Relaxed structures: Fm-3m Pt(100) on Pm-3m YAg(110)

12 cells of Pt(100) on 5 of YAg(110), with [02-1] along [1-1-2]; the film is strained by +2.6% and −3.3% in the plane and +0.7% along its normal. The learned potential PET-MAD placed the film on the substrate, for up to three pairs of terminations. DFT then relaxed up to 6 Å on each side of the interface, with the rest of the substrate held and the rest of the film rigid, and the same atoms of each slab alone.

The interface (Ag25Pt72Y25), relaxed in r2SCAN+rVV10:
122
Lattice="-7.22 5.1053 0 -3.61 -10.2106 0 0 0 35.84" pbc="T T F"
Y -7.219 -5.108 6.741
Y -3.609 -5.108 6.741
Y -7.219 -0.003 6.741
Y -3.609 -0.003 6.741
Y -7.219 5.102 6.741
Ag -5.416 -7.662 6.957
Ag -9.026 -2.556 6.957
Ag -5.416 -2.556 6.957
Ag -1.806 -2.556 6.957
Ag -5.416 2.549 6.957
Ag -9.024 -5.109 9.214
Ag -5.414 -5.109 9.214
Ag -9.024 -0.004 9.214
Ag -5.414 -0.004 9.214
Ag -1.804 -0.004 9.214
Y -3.611 -7.663 9.322
Y -7.221 -2.558 9.322
Y -3.611 -2.558 9.322
Y -7.221 2.548 9.322
Y -3.611 2.548 9.322
Ag -5.415 -7.658 11.854
Y -7.22 -5.105 11.854
Y -3.61 -5.105 11.854
Ag -9.025 -2.553 11.854
Ag -5.415 -2.553 11.854
Ag -1.805 -2.553 11.854
Y -7.22 0 11.854
Y -3.61 0 11.854
Y 0 0 11.854
Ag -5.415 2.553 11.854
Y -7.222 -2.555 14.348
Y -3.586 2.51 14.326
Y -7.242 2.592 14.326
Y -3.604 -7.641 14.404
Ag -8.953 -5.142 14.372
Y -3.614 -2.566 14.407
Ag -5.486 0.041 14.38
Ag -1.853 -5.152 14.488
Ag -5.366 -5.056 14.504
Ag -1.798 -0.002 14.694
Ag -5.418 2.53 16.707
Ag -5.413 -8.029 16.783
Ag -5.57 -2.735 16.791
Ag -8.889 -2.394 16.799
Ag -1.782 -2.178 16.797
Y -7.05 -5.369 17.13
Y -10.481 -5.009 17.061
Y -3.938 -0.112 17.062
Y -7.39 0.218 17.12
Y -3.597 -5.073 17.415
Pt -3.49 -8.033 18.924
Pt -3.763 -2.238 18.916
Pt -8.776 -6.374 19.122
Pt -8.1 -3.702 19.076
Pt -6.364 -1.457 19.072
Pt -5.702 1.214 19.124
Pt -6.022 -7.051 19.206
Pt -5.409 -4.396 19.229
Pt -1.239 -3.241 19.196
Pt -9.052 -0.789 19.22
Pt -0.61 -0.583 19.374
Pt -3.064 0.504 19.419
Pt -4.088 -6.364 21.094
Pt -3.175 -3.908 21.092
Pt -6.889 -5.469 21.221
Pt -9.562 -4.703 21.206
Pt -4.931 -0.469 21.222
Pt -7.601 0.301 21.22
Pt -4.937 -8.904 21.285
Pt -2.319 -1.375 21.293
Pt -4.095 2.171 21.268
Pt -6.789 2.877 21.258
Pt -5.915 -2.95 21.352
Pt -8.577 -2.221 21.357
Pt -3.21 -8.102 23.228
Pt -5.887 -7.221 23.202
Pt -8.612 -6.41 23.228
Pt -2.314 -5.558 23.191
Pt -4.957 -4.717 23.191
Pt -1.381 -3.054 23.204
Pt -4.06 -2.175 23.23
Pt -0.476 -0.479 23.226
Pt -3.178 0.416 23.226
Pt -5.88 1.244 23.229
Pt -7.704 -3.881 23.276
Pt -6.785 -1.29 23.275
Pt -4.989 -8.967 25.184
Pt -4.086 -6.414 25.184
Pt -6.794 -5.563 25.184
Pt -9.501 -4.712 25.184
Pt -3.184 -3.861 25.184
Pt -5.891 -3.011 25.184
Pt -8.599 -2.16 25.184
Pt -2.281 -1.309 25.184
Pt -4.989 -0.458 25.184
Pt -7.696 0.393 25.184
Pt -4.086 2.095 25.184
Pt -6.794 2.946 25.184
Pt -3.185 -8.117 27.155
Pt -5.892 -7.266 27.155
Pt -8.6 -6.415 27.155
Pt -2.282 -5.564 27.155
Pt -4.99 -4.713 27.155
Pt -7.697 -3.862 27.155
Pt -1.38 -3.011 27.155
Pt -4.087 -2.16 27.155
Pt -6.795 -1.31 27.155
Pt -0.477 -0.459 27.155
Pt -3.185 0.392 27.155
Pt -5.892 1.243 27.155
Pt -4.99 -8.967 29.08
Pt -4.088 -6.414 29.08
Pt -6.796 -5.563 29.08
Pt -9.503 -4.712 29.08
Pt -3.186 -3.861 29.08
Pt -5.893 -3.01 29.08
Pt -8.601 -2.16 29.08
Pt -2.283 -1.309 29.08
Pt -4.99 -0.458 29.08
Pt -7.698 0.393 29.08
Pt -4.088 2.095 29.08
Pt -6.796 2.946 29.08

The strained slab of Fm-3m Pt(100) alone (Pt72), relaxed in r2SCAN+rVV10:
72
Lattice="-7.22 5.1053 0 -3.61 -10.2106 0 0 0 23.04" pbc="T T F"
Pt -3.18 -8.115 6.653
Pt -5.888 -7.264 6.653
Pt -8.596 -6.413 6.653
Pt -2.279 -5.562 6.653
Pt -4.985 -4.712 6.653
Pt -7.694 -3.86 6.653
Pt -1.376 -3.01 6.653
Pt -4.083 -2.159 6.653
Pt -6.791 -1.308 6.653
Pt -0.473 -0.457 6.653
Pt -3.18 0.394 6.653
Pt -5.888 1.245 6.653
Pt -4.986 -8.966 8.579
Pt -4.083 -6.414 8.579
Pt -6.791 -5.563 8.579
Pt -9.498 -4.712 8.58
Pt -3.181 -3.861 8.579
Pt -5.888 -3.01 8.579
Pt -8.596 -2.159 8.579
Pt -2.278 -1.308 8.579
Pt -4.986 -0.457 8.579
Pt -7.693 0.394 8.579
Pt -4.083 2.096 8.579
Pt -6.791 2.946 8.579
Pt -3.181 -8.115 10.536
Pt -5.889 -7.264 10.535
Pt -8.596 -6.414 10.536
Pt -2.279 -5.563 10.536
Pt -4.986 -4.712 10.535
Pt -7.694 -3.861 10.535
Pt -1.376 -3.01 10.536
Pt -4.084 -2.159 10.535
Pt -6.791 -1.308 10.535
Pt -0.474 -0.457 10.536
Pt -3.181 0.394 10.535
Pt -5.888 1.244 10.535
Pt -4.986 -8.967 12.503
Pt -4.083 -6.414 12.503
Pt -6.791 -5.563 12.503
Pt -9.498 -4.712 12.503
Pt -3.181 -3.861 12.503
Pt -5.888 -3.01 12.503
Pt -8.596 -2.159 12.503
Pt -2.278 -1.309 12.503
Pt -4.986 -0.458 12.503
Pt -7.693 0.393 12.503
Pt -4.083 2.095 12.503
Pt -6.791 2.946 12.503
Pt -3.182 -8.116 14.474
Pt -5.889 -7.266 14.474
Pt -8.597 -6.415 14.474
Pt -2.279 -5.564 14.474
Pt -4.987 -4.713 14.474
Pt -7.694 -3.862 14.474
Pt -1.377 -3.011 14.474
Pt -4.084 -2.16 14.474
Pt -6.792 -1.309 14.474
Pt -0.474 -0.458 14.474
Pt -3.182 0.392 14.474
Pt -5.889 1.243 14.474
Pt -4.988 -8.966 16.399
Pt -4.085 -6.414 16.399
Pt -6.793 -5.563 16.399
Pt -9.5 -4.712 16.399
Pt -3.183 -3.861 16.399
Pt -5.89 -3.01 16.399
Pt -8.598 -2.159 16.399
Pt -2.28 -1.308 16.399
Pt -4.988 -0.458 16.399
Pt -7.695 0.393 16.399
Pt -4.085 2.095 16.399
Pt -6.793 2.946 16.399
